Relaxed crystal structures

Fe2SiO4F (C2/m), relaxed in r2SCAN+U:
{"group": "C2/m", "cell": {"a": 8.409, "b": 6.473, "c": 8.582, "beta": 120.79}, "sites": [["Fe", "4e", 0.25, 0.25, 0], ["Fe", "4i", 0.0605, 0, 0.2704], ["Si", "4i", 0.1522, 0.5, 0.2715], ["O", "8j", 0.021, 0.2953, 0.1979], ["O", "4i", 0.2847, 0.5, 0.1799], ["O", "4i", 0.2823, 0.5, 0.4875], ["F", "4i", 0.1933, 0, 0.1301]]}

Fe2SiO4F (P-1), relaxed in r2SCAN+U:
{"group": "P-1", "cell": {"a": 5.317, "b": 5.461, "c": 7.439, "alpha": 108.44, "beta": 106.47, "gamma": 99.89}, "sites": [["Fe", "1a", 0, 0, 0], ["Fe", "1b", 0, 0, 0.5], ["Fe", "2i", 0.7128, 0.3975, 0.2149], ["Si", "2i", 0.3156, 0.6524, 0.2377], ["O", "2i", 0.3685, 0.2355, 0.6065], ["O", "2i", 0.0913, 0.672, 0.3481], ["O", "2i", 0.3061, 0.3351, 0.1249], ["O", "2i", 0.2567, 0.7899, 0.0705], ["F", "2i", 0.9103, 0.1008, 0.2549]]}
